Relaxed structures from a DFT study of an adlayer of atomic P on Si-terminated IrSi(011) (axes b < a < c)

They can include metastable forms and reference structures, such as a clean host or a free molecule. Learned potentials proposed many of the starting structures, and made any amorphous part.

A slab (Ir48PSi48), relaxed in rev-vdW-DF2 with the first 48 atoms held:
97
Lattice="13.176 0 0 -5.5698 11.9409 0 0 0 22.5" pbc="T T F"
Si 6.923 2.416 6
Si -0.296 2.818 6
Si 2.237 5.401 6
Si 8.194 5.803 6
Si -2.449 8.386 6
Si 3.507 8.788 6
Si 6.04 11.371 6
Si -1.179 11.774 6
Ir 0.398 0.6 6.788
Ir 4.62 2.107 6.788
Ir 8.888 3.585 6.788
Ir -0.066 5.092 6.788
Ir 4.201 6.571 6.788
Ir 8.423 8.078 6.788
Ir -0.485 9.556 6.788
Ir 3.737 11.063 6.788
Ir 6.696 0.194 7.05
Ir 10.963 1.672 7.05
Ir 2.009 3.179 7.05
Ir 6.277 4.657 7.05
Ir -2.677 6.164 7.05
Ir 1.59 7.643 7.05
Ir 5.812 9.15 7.05
Ir -3.096 10.628 7.05
Si 2.703 0.961 7.837
Si 8.66 1.364 7.837
Si 11.193 3.947 7.837
Si 3.973 4.349 7.837
Si 6.506 6.932 7.837
Si -0.713 7.334 7.837
Si 1.82 9.917 7.837
Si 7.777 10.319 7.837
Si 12.434 0.724 8.916
Si 5.215 1.126 8.916
Si 7.747 3.709 8.916
Si 0.528 4.111 8.916
Si 3.061 6.694 8.916
Si 9.018 7.096 8.916
Si -1.625 9.68 8.916
Si 4.331 10.082 8.916
Ir 10.131 0.415 9.704
Ir 1.222 1.894 9.704
Ir 5.444 3.401 9.704
Ir 9.712 4.879 9.704
Ir 0.758 6.386 9.704
Ir 5.025 7.864 9.704
Ir -3.929 9.371 9.704
Ir 0.339 10.849 9.704
Ir 7.531 1.508 9.919
Ir -1.371 2.984 9.919
Ir 2.836 4.487 9.913
Ir 7.114 5.961 9.915
Ir -1.845 7.483 9.928
Ir 2.428 8.947 9.913
Ir 6.641 10.46 9.913
Ir -2.26 11.93 9.908
Si 3.512 2.269 10.741
Si 9.512 2.646 10.749
Si -1.162 5.263 10.723
Si 4.818 5.636 10.741
Si 7.316 8.243 10.739
Si 0.151 8.618 10.727
Si 2.63 11.228 10.748
Si -4.551 11.604 10.742
Si 0.107 2.124 11.879
Si 6.127 2.492 11.881
Si 8.604 5.099 11.893
Si 1.437 5.48 11.883
Si 3.92 8.108 11.88
Si -3.239 8.466 11.859
Si -0.77 11.103 11.882
Si 5.258 11.444 11.883
Ir -2.529 6.245 12.532
Ir 6.849 0.284 12.599
Ir 10.979 1.83 12.587
Ir 2.153 3.27 12.585
Ir 6.293 4.83 12.588
Ir 1.624 7.815 12.593
Ir 5.968 9.234 12.591
Ir -3.072 10.801 12.588
Ir 4.194 1.347 12.806
Ir 8.356 2.861 12.806
Ir -0.52 4.311 12.793
Ir 3.687 5.864 12.802
Ir 8.001 7.308 12.792
Ir -0.998 8.833 12.759
Ir 3.317 10.294 12.806
Ir 7.498 11.823 12.803
Si 9.106 0.625 13.422
Si 1.862 1.052 13.418
Si 4.406 3.629 13.416
Si 5.667 7.022 13.412
Si 8.226 9.587 13.416
Si 0.969 10.007 13.403
Si 10.325 3.95 13.513
Si -0.229 6.634 13.481
P -1.769 5.469 14.771

A slab (Ir48PSi48), relaxed in rev-vdW-DF2 with the first 48 atoms held:
97
Lattice="13.176 0 0 -5.5698 11.9409 0 0 0 22.5" pbc="T T F"
Si 6.923 2.416 6
Si -0.296 2.818 6
Si 2.237 5.401 6
Si 8.194 5.803 6
Si -2.449 8.386 6
Si 3.507 8.788 6
Si 6.04 11.371 6
Si -1.179 11.774 6
Ir 0.398 0.6 6.788
Ir 4.62 2.107 6.788
Ir 8.888 3.585 6.788
Ir -0.066 5.092 6.788
Ir 4.201 6.571 6.788
Ir 8.423 8.078 6.788
Ir -0.485 9.556 6.788
Ir 3.737 11.063 6.788
Ir 6.696 0.194 7.05
Ir 10.963 1.672 7.05
Ir 2.009 3.179 7.05
Ir 6.277 4.657 7.05
Ir -2.677 6.164 7.05
Ir 1.59 7.643 7.05
Ir 5.812 9.15 7.05
Ir -3.096 10.628 7.05
Si 2.703 0.961 7.837
Si 8.66 1.364 7.837
Si 11.193 3.947 7.837
Si 3.973 4.349 7.837
Si 6.506 6.932 7.837
Si -0.713 7.334 7.837
Si 1.82 9.917 7.837
Si 7.777 10.319 7.837
Si 12.434 0.724 8.916
Si 5.215 1.126 8.916
Si 7.747 3.709 8.916
Si 0.528 4.111 8.916
Si 3.061 6.694 8.916
Si 9.018 7.096 8.916
Si -1.625 9.68 8.916
Si 4.331 10.082 8.916
Ir 10.131 0.415 9.704
Ir 1.222 1.894 9.704
Ir 5.444 3.401 9.704
Ir 9.712 4.879 9.704
Ir 0.758 6.386 9.704
Ir 5.025 7.864 9.704
Ir -3.929 9.371 9.704
Ir 0.339 10.849 9.704
Ir -1.371 2.975 9.91
Ir 2.838 4.49 9.911
Ir 7.111 5.957 9.911
Ir -1.847 7.476 9.921
Ir 2.428 8.949 9.921
Ir 6.64 10.455 9.907
Ir -2.261 11.933 9.916
Ir 7.53 1.52 9.961
Si 3.503 2.275 10.738
Si 9.542 2.643 10.731
Si -1.177 5.259 10.738
Si 4.815 5.638 10.747
Si 7.32 8.236 10.737
Si 0.136 8.62 10.742
Si 2.649 11.231 10.734
Si -4.561 11.607 10.74
Si 0.101 2.128 11.876
Si 6.099 2.509 11.851
Si 8.583 5.1 11.886
Si 1.441 5.474 11.882
Si 3.907 8.089 11.88
Si -3.242 8.456 11.884
Si -0.791 11.094 11.877
Si 5.237 11.441 11.859
Ir 6.799 0.265 12.616
Ir 10.963 1.819 12.578
Ir 2.147 3.265 12.587
Ir 6.274 4.84 12.592
Ir -2.545 6.231 12.587
Ir 1.599 7.804 12.598
Ir 5.958 9.233 12.57
Ir -3.093 10.801 12.586
Ir 4.178 1.353 12.803
Ir 8.337 2.845 12.794
Ir -0.506 4.314 12.786
Ir 3.676 5.863 12.81
Ir 7.994 7.307 12.802
Ir -1.005 8.843 12.794
Ir 3.311 10.292 12.772
Ir 7.478 11.829 12.802
Si 1.846 1.05 13.421
Si 4.398 3.629 13.423
Si 10.333 4.001 13.423
Si -0.29 6.592 13.408
Si 5.659 7.025 13.422
Si 8.208 9.589 13.41
Si 0.988 9.981 13.402
Si 9.324 0.509 13.713
P 7.494 1.441 14.563

A slab (Ir48PSi48), relaxed in rev-vdW-DF2 with the first 48 atoms held:
97
Lattice="13.176 0 0 -5.5698 11.9409 0 0 0 22.5" pbc="T T F"
Si 6.923 2.416 6
Si -0.296 2.818 6
Si 2.237 5.401 6
Si 8.194 5.803 6
Si -2.449 8.386 6
Si 3.507 8.788 6
Si 6.04 11.371 6
Si -1.179 11.774 6
Ir 0.398 0.6 6.788
Ir 4.62 2.107 6.788
Ir 8.888 3.585 6.788
Ir -0.066 5.092 6.788
Ir 4.201 6.571 6.788
Ir 8.423 8.078 6.788
Ir -0.485 9.556 6.788
Ir 3.737 11.063 6.788
Ir 6.696 0.194 7.05
Ir 10.963 1.672 7.05
Ir 2.009 3.179 7.05
Ir 6.277 4.657 7.05
Ir -2.677 6.164 7.05
Ir 1.59 7.643 7.05
Ir 5.812 9.15 7.05
Ir -3.096 10.628 7.05
Si 2.703 0.961 7.837
Si 8.66 1.364 7.837
Si 11.193 3.947 7.837
Si 3.973 4.349 7.837
Si 6.506 6.932 7.837
Si -0.713 7.334 7.837
Si 1.82 9.917 7.837
Si 7.777 10.319 7.837
Si 12.434 0.724 8.916
Si 5.215 1.126 8.916
Si 7.747 3.709 8.916
Si 0.528 4.111 8.916
Si 3.061 6.694 8.916
Si 9.018 7.096 8.916
Si -1.625 9.68 8.916
Si 4.331 10.082 8.916
Ir 10.131 0.415 9.704
Ir 1.222 1.894 9.704
Ir 5.444 3.401 9.704
Ir 9.712 4.879 9.704
Ir 0.758 6.386 9.704
Ir 5.025 7.864 9.704
Ir -3.929 9.371 9.704
Ir 0.339 10.849 9.704
Ir 7.532 1.509 9.926
Ir -1.375 2.983 9.919
Ir 2.838 4.483 9.923
Ir 7.115 5.964 9.923
Ir -1.827 7.493 9.943
Ir 2.424 8.962 9.927
Ir 6.642 10.46 9.91
Ir -2.269 11.932 9.945
Si 4.818 5.641 10.747
Si 7.321 8.247 10.742
Si -4.582 11.63 10.732
Si 3.527 2.26 10.792
Si 9.516 2.656 10.759
Si -1.172 5.268 10.763
Si 0.132 8.631 10.784
Si 2.647 11.241 10.763
Si -0.728 11.189 11.773
Si 0.123 2.194 11.863
Si 6.143 2.51 11.903
Si 8.633 5.161 11.883
Si 1.465 5.515 11.883
Si 3.903 8.137 11.886
Si -3.216 8.501 11.875
Si 5.281 11.504 11.875
Ir 6.894 0.341 12.624
Ir 11.019 1.893 12.626
Ir 2.232 3.288 12.606
Ir 6.3 4.839 12.602
Ir -2.48 6.329 12.641
Ir 1.581 7.875 12.623
Ir 5.972 9.266 12.582
Ir -3.085 10.776 12.725
Ir 8.407 2.93 12.82
Ir -0.458 4.371 12.83
Ir 3.694 5.891 12.808
Ir 8.009 7.328 12.806
Ir 3.365 10.343 12.832
Ir 7.516 11.86 12.824
Ir 4.188 1.261 13.036
Ir -0.976 9.026 12.98
Si 9.15 0.693 13.441
Si 10.38 4.091 13.429
Si 5.673 7.053 13.402
Si 1.789 1.157 13.461
Si 4.445 3.646 13.47
Si -0.256 6.664 13.455
Si 8.178 9.6 13.46
Si 1.089 10.085 13.454
P -1.388 11.076 14.3

A slab (Ir48PSi48), relaxed in rev-vdW-DF2 with the first 48 atoms held:
97
Lattice="13.176 0 0 -5.5698 11.9409 0 0 0 22.5" pbc="T T F"
Si 6.923 2.416 6
Si -0.296 2.818 6
Si 2.237 5.401 6
Si 8.194 5.803 6
Si -2.449 8.386 6
Si 3.507 8.788 6
Si 6.04 11.371 6
Si -1.179 11.774 6
Ir 0.398 0.6 6.788
Ir 4.62 2.107 6.788
Ir 8.888 3.585 6.788
Ir -0.066 5.092 6.788
Ir 4.201 6.571 6.788
Ir 8.423 8.078 6.788
Ir -0.485 9.556 6.788
Ir 3.737 11.063 6.788
Ir 6.696 0.194 7.05
Ir 10.963 1.672 7.05
Ir 2.009 3.179 7.05
Ir 6.277 4.657 7.05
Ir -2.677 6.164 7.05
Ir 1.59 7.643 7.05
Ir 5.812 9.15 7.05
Ir -3.096 10.628 7.05
Si 2.703 0.961 7.837
Si 8.66 1.364 7.837
Si 11.193 3.947 7.837
Si 3.973 4.349 7.837
Si 6.506 6.932 7.837
Si -0.713 7.334 7.837
Si 1.82 9.917 7.837
Si 7.777 10.319 7.837
Si 12.434 0.724 8.916
Si 5.215 1.126 8.916
Si 7.747 3.709 8.916
Si 0.528 4.111 8.916
Si 3.061 6.694 8.916
Si 9.018 7.096 8.916
Si -1.625 9.68 8.916
Si 4.331 10.082 8.916
Ir 10.131 0.415 9.704
Ir 1.222 1.894 9.704
Ir 5.444 3.401 9.704
Ir 9.712 4.879 9.704
Ir 0.758 6.386 9.704
Ir 5.025 7.864 9.704
Ir -3.929 9.371 9.704
Ir 0.339 10.849 9.704
Ir 7.521 1.513 9.912
Ir -1.375 2.978 9.902
Ir 2.836 4.487 9.918
Ir 7.111 5.957 9.91
Ir -1.848 7.476 9.913
Ir -2.259 11.93 9.919
Ir 2.452 8.988 9.961
Ir 6.63 10.428 9.953
Si 3.519 2.269 10.745
Si 9.498 2.667 10.736
Si -1.18 5.258 10.738
Si 4.832 5.625 10.734
Si 7.31 8.231 10.74
Si 0.127 8.631 10.735
Si 2.604 11.279 10.733
Si -4.546 11.6 10.753
Si 5.267 11.422 11.838
Si 0.118 2.134 11.876
Si 6.157 2.469 11.909
Si 8.578 5.137 11.895
Si 1.441 5.461 11.884
Si 3.984 8.06 11.851
Si -3.263 8.483 11.877
Si -0.753 11.103 11.887
Ir 10.977 1.824 12.52
Ir 1.58 7.775 12.549
Ir 6.905 0.247 12.64
Ir 2.167 3.267 12.591
Ir 6.294 4.831 12.594
Ir -2.553 6.263 12.566
Ir -3.067 10.812 12.622
Ir 3.246 10.113 12.744
Ir 4.204 1.336 12.807
Ir 8.39 2.864 12.801
Ir -0.511 4.313 12.799
Ir 3.697 5.86 12.784
Ir 7.938 7.37 12.822
Ir -1.018 8.845 12.791
Ir 7.5 11.849 12.806
Ir 5.888 9.355 13.052
Si 1.86 1.062 13.435
Si 4.422 3.616 13.415
Si 10.344 4.036 13.404
Si -0.291 6.602 13.396
Si 9.154 0.623 13.534
Si 5.649 6.995 13.509
Si 8.254 9.622 13.464
Si 0.939 9.985 13.457
P 4.569 10.618 14.574

A slab (Ir48P4Si48), relaxed in rev-vdW-DF2 with the first 48 atoms held:
100
Lattice="13.176 0 0 -5.5698 11.9409 0 0 0 22.5" pbc="T T F"
Si 6.923 2.416 6
Si -0.296 2.818 6
Si 2.237 5.401 6
Si 8.194 5.803 6
Si -2.449 8.386 6
Si 3.507 8.788 6
Si 6.04 11.371 6
Si -1.179 11.774 6
Ir 0.398 0.6 6.788
Ir 4.62 2.107 6.788
Ir 8.888 3.585 6.788
Ir -0.066 5.092 6.788
Ir 4.201 6.571 6.788
Ir 8.423 8.078 6.788
Ir -0.485 9.556 6.788
Ir 3.737 11.063 6.788
Ir 6.696 0.194 7.05
Ir 10.963 1.672 7.05
Ir 2.009 3.179 7.05
Ir 6.277 4.657 7.05
Ir -2.677 6.164 7.05
Ir 1.59 7.643 7.05
Ir 5.812 9.15 7.05
Ir -3.096 10.628 7.05
Si 2.703 0.961 7.837
Si 8.66 1.364 7.837
Si 11.193 3.947 7.837
Si 3.973 4.349 7.837
Si 6.506 6.932 7.837
Si -0.713 7.334 7.837
Si 1.82 9.917 7.837
Si 7.777 10.319 7.837
Si 12.434 0.724 8.916
Si 5.215 1.126 8.916
Si 7.747 3.709 8.916
Si 0.528 4.111 8.916
Si 3.061 6.694 8.916
Si 9.018 7.096 8.916
Si -1.625 9.68 8.916
Si 4.331 10.082 8.916
Ir 10.131 0.415 9.704
Ir 1.222 1.894 9.704
Ir 5.444 3.401 9.704
Ir 9.712 4.879 9.704
Ir 0.758 6.386 9.704
Ir 5.025 7.864 9.704
Ir -3.929 9.371 9.704
Ir 0.339 10.849 9.704
Ir 7.522 1.506 9.931
Ir -1.374 2.969 9.927
Ir 2.836 4.491 9.931
Ir 7.116 5.955 9.927
Ir -1.851 7.477 9.931
Ir 2.429 8.94 9.927
Ir 6.639 10.462 9.931
Ir -2.257 11.925 9.927
Si 3.513 2.272 10.687
Si 9.522 2.627 10.713
Si -1.173 5.257 10.687
Si 4.835 5.612 10.713
Si 7.316 8.242 10.687
Si 0.149 8.597 10.713
Si 2.63 11.227 10.687
Si -4.537 11.582 10.713
Si 0.068 2.02 11.88
Si 6.053 2.4 11.851
Si 8.558 5.005 11.88
Si 1.367 5.385 11.851
Si 3.872 7.991 11.88
Si -3.32 8.37 11.851
Si -0.815 10.976 11.88
Si 5.17 11.356 11.851
Ir 6.779 0.19 12.501
Ir 2.092 3.175 12.501
Ir -2.594 6.16 12.501
Ir 5.896 9.145 12.501
Ir 10.947 1.726 12.57
Ir 6.26 4.711 12.57
Ir 1.574 7.696 12.57
Ir -3.113 10.681 12.57
Ir 4.08 1.229 12.727
Ir 8.311 2.747 12.729
Ir -0.606 4.214 12.727
Ir 3.624 5.732 12.729
Ir 7.884 7.199 12.727
Ir -1.062 8.717 12.729
Ir 3.197 10.184 12.727
Ir 7.428 11.702 12.729
Si 9.095 0.547 13.461
Si 1.768 0.86 13.491
Si 4.408 3.532 13.461
Si 10.257 3.845 13.49
Si -0.279 6.517 13.46
Si 5.571 6.83 13.49
Si 8.211 9.503 13.461
Si 0.884 9.815 13.491
P 2.857 2.387 14.74
P -1.828 5.372 14.741
P 6.661 8.358 14.741
P 1.973 11.344 14.74

A slab (Ir48P4Si48), relaxed in rev-vdW-DF2 with the first 48 atoms held:
100
Lattice="13.176 0 0 -5.5698 11.9409 0 0 0 22.5" pbc="T T F"
Si 6.923 2.416 6
Si -0.296 2.818 6
Si 2.237 5.401 6
Si 8.194 5.803 6
Si -2.449 8.386 6
Si 3.507 8.788 6
Si 6.04 11.371 6
Si -1.179 11.774 6
Ir 0.398 0.6 6.788
Ir 4.62 2.107 6.788
Ir 8.888 3.585 6.788
Ir -0.066 5.092 6.788
Ir 4.201 6.571 6.788
Ir 8.423 8.078 6.788
Ir -0.485 9.556 6.788
Ir 3.737 11.063 6.788
Ir 6.696 0.194 7.05
Ir 10.963 1.672 7.05
Ir 2.009 3.179 7.05
Ir 6.277 4.657 7.05
Ir -2.677 6.164 7.05
Ir 1.59 7.643 7.05
Ir 5.812 9.15 7.05
Ir -3.096 10.628 7.05
Si 2.703 0.961 7.837
Si 8.66 1.364 7.837
Si 11.193 3.947 7.837
Si 3.973 4.349 7.837
Si 6.506 6.932 7.837
Si -0.713 7.334 7.837
Si 1.82 9.917 7.837
Si 7.777 10.319 7.837
Si 12.434 0.724 8.916
Si 5.215 1.126 8.916
Si 7.747 3.709 8.916
Si 0.528 4.111 8.916
Si 3.061 6.694 8.916
Si 9.018 7.096 8.916
Si -1.625 9.68 8.916
Si 4.331 10.082 8.916
Ir 10.131 0.415 9.704
Ir 1.222 1.894 9.704
Ir 5.444 3.401 9.704
Ir 9.712 4.879 9.704
Ir 0.758 6.386 9.704
Ir 5.025 7.864 9.704
Ir -3.929 9.371 9.704
Ir 0.339 10.849 9.704
Ir 7.519 1.503 9.931
Ir -1.374 2.97 9.924
Ir 2.831 4.488 9.924
Ir 7.115 5.957 9.931
Ir -1.854 7.473 9.931
Ir 2.429 8.94 9.924
Ir 6.634 10.458 9.924
Ir -2.258 11.927 9.931
Si 3.486 2.273 10.701
Si 9.518 2.628 10.701
Si -1.176 5.255 10.689
Si 4.818 5.634 10.689
Si 7.289 8.244 10.702
Si 0.145 8.598 10.701
Si 2.627 11.226 10.689
Si -4.554 11.604 10.689
Si 0.046 2.004 11.871
Si 6.044 2.404 11.858
Si 8.555 5 11.858
Si 1.356 5.366 11.871
Si 3.849 7.975 11.87
Si -3.329 8.374 11.857
Si -0.818 10.971 11.858
Si 5.159 11.337 11.871
Ir 6.773 0.186 12.5
Ir 6.237 4.724 12.5
Ir -2.6 6.156 12.5
Ir -3.136 10.694 12.5
Ir 10.928 1.711 12.55
Ir 2.06 3.164 12.551
Ir 1.556 7.682 12.55
Ir 5.863 9.135 12.551
Ir 4.107 1.218 12.713
Ir 8.3 2.744 12.713
Ir -0.619 4.2 12.732
Ir 3.627 5.691 12.732
Ir 7.91 7.189 12.713
Ir -1.073 8.714 12.713
Ir 3.184 10.17 12.732
Ir 7.429 11.662 12.731
Si 9.078 0.542 13.453
Si 1.783 0.993 13.452
Si 4.274 3.44 13.484
Si 10.243 3.836 13.483
Si -0.295 6.513 13.453
Si 5.586 6.964 13.453
Si 8.079 9.411 13.483
Si 0.87 9.806 13.483
P 5.182 5.081 14.736
P -1.829 5.351 14.736
P -4.192 11.053 14.736
P 1.972 11.323 14.736

A slab (Ir48P4Si48), relaxed in rev-vdW-DF2 with the first 48 atoms held:
100
Lattice="13.176 0 0 -5.5698 11.9409 0 0 0 22.5" pbc="T T F"
Si 6.923 2.416 6
Si -0.296 2.818 6
Si 2.237 5.401 6
Si 8.194 5.803 6
Si -2.449 8.386 6
Si 3.507 8.788 6
Si 6.04 11.371 6
Si -1.179 11.774 6
Ir 0.398 0.6 6.788
Ir 4.62 2.107 6.788
Ir 8.888 3.585 6.788
Ir -0.066 5.092 6.788
Ir 4.201 6.571 6.788
Ir 8.423 8.078 6.788
Ir -0.485 9.556 6.788
Ir 3.737 11.063 6.788
Ir 6.696 0.194 7.05
Ir 10.963 1.672 7.05
Ir 2.009 3.179 7.05
Ir 6.277 4.657 7.05
Ir -2.677 6.164 7.05
Ir 1.59 7.643 7.05
Ir 5.812 9.15 7.05
Ir -3.096 10.628 7.05
Si 2.703 0.961 7.837
Si 8.66 1.364 7.837
Si 11.193 3.947 7.837
Si 3.973 4.349 7.837
Si 6.506 6.932 7.837
Si -0.713 7.334 7.837
Si 1.82 9.917 7.837
Si 7.777 10.319 7.837
Si 12.434 0.724 8.916
Si 5.215 1.126 8.916
Si 7.747 3.709 8.916
Si 0.528 4.111 8.916
Si 3.061 6.694 8.916
Si 9.018 7.096 8.916
Si -1.625 9.68 8.916
Si 4.331 10.082 8.916
Ir 10.131 0.415 9.704
Ir 1.222 1.894 9.704
Ir 5.444 3.401 9.704
Ir 9.712 4.879 9.704
Ir 0.758 6.386 9.704
Ir 5.025 7.864 9.704
Ir -3.929 9.371 9.704
Ir 0.339 10.849 9.704
Ir 7.515 1.496 9.905
Ir -1.385 2.968 9.919
Ir 7.119 5.963 9.941
Ir -1.852 7.477 9.927
Ir 2.432 8.935 9.921
Ir 6.638 10.463 9.912
Ir -2.261 11.922 9.927
Ir 2.842 4.509 9.958
Si 3.494 2.278 10.685
Si 9.492 2.635 10.727
Si -1.199 5.248 10.718
Si 4.839 5.643 10.692
Si 7.29 8.251 10.708
Si 0.135 8.621 10.682
Si 2.615 11.228 10.688
Si -4.56 11.607 10.698
Si -0.83 10.958 11.846
Si 0.032 2.011 11.878
Si 6.041 2.415 11.872
Si 8.536 5.008 11.857
Si 1.325 5.37 11.867
Si 3.868 7.962 11.872
Si -3.324 8.372 11.882
Si 5.182 11.368 11.868
Ir 6.773 0.201 12.52
Ir 2.062 3.146 12.516
Ir 6.227 4.722 12.537
Ir -2.616 6.15 12.547
Ir 1.543 7.711 12.48
Ir 5.879 9.15 12.518
Ir -3.146 10.693 12.496
Ir 10.907 1.748 12.571
Ir 4.108 1.205 12.666
Ir 3.57 5.65 12.704
Ir 7.916 7.19 12.724
Ir -1.058 8.687 12.721
Ir 3.229 10.186 12.698
Ir 7.43 11.683 12.746
Ir 8.306 2.777 12.771
Ir -0.582 4.209 12.756
Si 9.024 0.517 13.391
Si 10.262 3.946 13.421
Si 0.92 9.964 13.439
Si 1.801 1.006 13.469
Si -0.416 6.445 13.496
Si 5.639 6.993 13.53
Si 8.063 9.419 13.489
Si 4.269 3.417 13.565
P 0.514 8.085 14.727
P -4.172 11.055 14.732
P 5.787 4.313 14.929
P 4.282 6.04 15

A slab (Ir48P4Si48), relaxed in rev-vdW-DF2 with the first 48 atoms held:
100
Lattice="13.176 0 0 -5.5698 11.9409 0 0 0 22.5" pbc="T T F"
Si 6.923 2.416 6
Si -0.296 2.818 6
Si 2.237 5.401 6
Si 8.194 5.803 6
Si -2.449 8.386 6
Si 3.507 8.788 6
Si 6.04 11.371 6
Si -1.179 11.774 6
Ir 0.398 0.6 6.788
Ir 4.62 2.107 6.788
Ir 8.888 3.585 6.788
Ir -0.066 5.092 6.788
Ir 4.201 6.571 6.788
Ir 8.423 8.078 6.788
Ir -0.485 9.556 6.788
Ir 3.737 11.063 6.788
Ir 6.696 0.194 7.05
Ir 10.963 1.672 7.05
Ir 2.009 3.179 7.05
Ir 6.277 4.657 7.05
Ir -2.677 6.164 7.05
Ir 1.59 7.643 7.05
Ir 5.812 9.15 7.05
Ir -3.096 10.628 7.05
Si 2.703 0.961 7.837
Si 8.66 1.364 7.837
Si 11.193 3.947 7.837
Si 3.973 4.349 7.837
Si 6.506 6.932 7.837
Si -0.713 7.334 7.837
Si 1.82 9.917 7.837
Si 7.777 10.319 7.837
Si 12.434 0.724 8.916
Si 5.215 1.126 8.916
Si 7.747 3.709 8.916
Si 0.528 4.111 8.916
Si 3.061 6.694 8.916
Si 9.018 7.096 8.916
Si -1.625 9.68 8.916
Si 4.331 10.082 8.916
Ir 10.131 0.415 9.704
Ir 1.222 1.894 9.704
Ir 5.444 3.401 9.704
Ir 9.712 4.879 9.704
Ir 0.758 6.386 9.704
Ir 5.025 7.864 9.704
Ir -3.929 9.371 9.704
Ir 0.339 10.849 9.704
Ir 7.518 1.497 9.915
Ir -1.374 2.973 9.92
Ir 2.831 4.491 9.942
Ir 7.121 5.961 9.92
Ir -1.861 7.466 9.927
Ir 2.424 8.934 9.908
Ir 6.633 10.455 9.926
Ir 3.326 0.004 9.957
Si 3.506 2.292 10.695
Si 9.504 2.63 10.71
Si -1.172 5.25 10.689
Si 4.832 5.622 10.696
Si 7.316 8.242 10.689
Si 0.144 8.6 10.686
Si 2.621 11.212 10.715
Si -4.538 11.588 10.688
Si 5.171 11.334 11.847
Si 0.067 1.997 11.876
Si 6.014 2.369 11.884
Si 8.551 4.977 11.875
Si 1.35 5.365 11.856
Si 3.872 7.995 11.88
Si -3.318 8.342 11.86
Si -0.83 10.951 11.855
Ir 6.779 0.165 12.534
Ir 10.916 1.717 12.521
Ir 2.075 3.159 12.539
Ir 6.235 4.699 12.491
Ir -2.599 6.134 12.498
Ir 1.567 7.7 12.527
Ir 5.9 9.119 12.504
Ir -3.146 10.652 12.522
Ir 4.047 1.146 12.708
Ir 8.285 2.731 12.739
Ir -0.612 4.2 12.735
Ir 3.599 5.731 12.71
Ir 7.88 7.169 12.719
Ir -1.051 8.709 12.701
Ir 7.413 11.679 12.672
Ir 3.242 10.187 12.758
Si 9.047 0.514 13.405
Si 0.904 9.888 13.387
Si 4.385 3.591 13.527
Si 10.245 3.814 13.497
Si -0.285 6.52 13.46
Si 5.565 6.791 13.479
Si 8.205 9.495 13.459
Si 1.732 0.825 13.576
P -1.842 5.358 14.732
P 6.677 8.314 14.727
P 1.913 2.584 14.931
P 4.118 1.959 15.004

A slab (Ir48P8Si48), relaxed in rev-vdW-DF2 with the first 48 atoms held:
104
Lattice="13.176 0 0 -5.5698 11.9409 0 0 0 22.5" pbc="T T F"
Si 6.923 2.416 6
Si -0.296 2.818 6
Si 2.237 5.401 6
Si 8.194 5.803 6
Si -2.449 8.386 6
Si 3.507 8.788 6
Si 6.04 11.371 6
Si -1.179 11.774 6
Ir 0.398 0.6 6.788
Ir 4.62 2.107 6.788
Ir 8.888 3.585 6.788
Ir -0.066 5.092 6.788
Ir 4.201 6.571 6.788
Ir 8.423 8.078 6.788
Ir -0.485 9.556 6.788
Ir 3.737 11.063 6.788
Ir 6.696 0.194 7.05
Ir 10.963 1.672 7.05
Ir 2.009 3.179 7.05
Ir 6.277 4.657 7.05
Ir -2.677 6.164 7.05
Ir 1.59 7.643 7.05
Ir 5.812 9.15 7.05
Ir -3.096 10.628 7.05
Si 2.703 0.961 7.837
Si 8.66 1.364 7.837
Si 11.193 3.947 7.837
Si 3.973 4.349 7.837
Si 6.506 6.932 7.837
Si -0.713 7.334 7.837
Si 1.82 9.917 7.837
Si 7.777 10.319 7.837
Si 12.434 0.724 8.916
Si 5.215 1.126 8.916
Si 7.747 3.709 8.916
Si 0.528 4.111 8.916
Si 3.061 6.694 8.916
Si 9.018 7.096 8.916
Si -1.625 9.68 8.916
Si 4.331 10.082 8.916
Ir 10.131 0.415 9.704
Ir 1.222 1.894 9.704
Ir 5.444 3.401 9.704
Ir 9.712 4.879 9.704
Ir 0.758 6.386 9.704
Ir 5.025 7.864 9.704
Ir -3.929 9.371 9.704
Ir 0.339 10.849 9.704
Ir 7.524 1.519 9.942
Ir 11.795 2.949 9.927
Ir 2.838 4.504 9.941
Ir 7.108 5.934 9.927
Ir -1.849 7.489 9.942
Ir 2.422 8.919 9.927
Ir 6.641 10.474 9.941
Ir -2.264 11.905 9.927
Si 3.49 2.267 10.664
Si 9.518 2.643 10.694
Si -1.197 5.252 10.663
Si 4.832 5.628 10.693
Si 7.293 8.237 10.664
Si 0.145 8.613 10.694
Si 2.606 11.222 10.663
Si -4.541 11.598 10.693
Si 0.013 1.91 11.871
Si 5.973 2.362 11.858
Si 8.502 4.895 11.872
Si 1.286 5.347 11.858
Si 3.816 7.88 11.871
Si -3.4 8.332 11.858
Si -0.871 10.866 11.872
Si 5.09 11.317 11.858
Ir 6.713 0.112 12.437
Ir 2.026 3.097 12.437
Ir -2.66 6.082 12.437
Ir 5.829 9.067 12.437
Ir 10.876 1.684 12.526
Ir 6.19 4.669 12.527
Ir 1.503 7.654 12.526
Ir -3.183 10.64 12.527
Ir 4.067 1.143 12.641
Ir -0.619 4.127 12.641
Ir 7.87 7.113 12.641
Ir 3.184 10.097 12.641
Ir 8.219 2.609 12.687
Ir 3.532 5.593 12.686
Ir -1.154 8.579 12.686
Ir 7.336 11.564 12.686
Si 1.823 0.985 13.532
Si 10.313 3.971 13.532
Si 5.626 6.956 13.533
Si 0.94 9.941 13.532
Si 8.878 0.36 13.57
Si 4.193 3.347 13.57
Si -0.494 6.332 13.57
Si 7.995 9.318 13.57
P 10.406 1.298 14.906
P 5.72 4.283 14.907
P 1.034 7.268 14.907
P -3.653 10.253 14.907
P 0.439 0.041 14.986
P 8.93 3.028 14.986
P 4.242 6.012 14.986
P -0.443 8.998 14.986
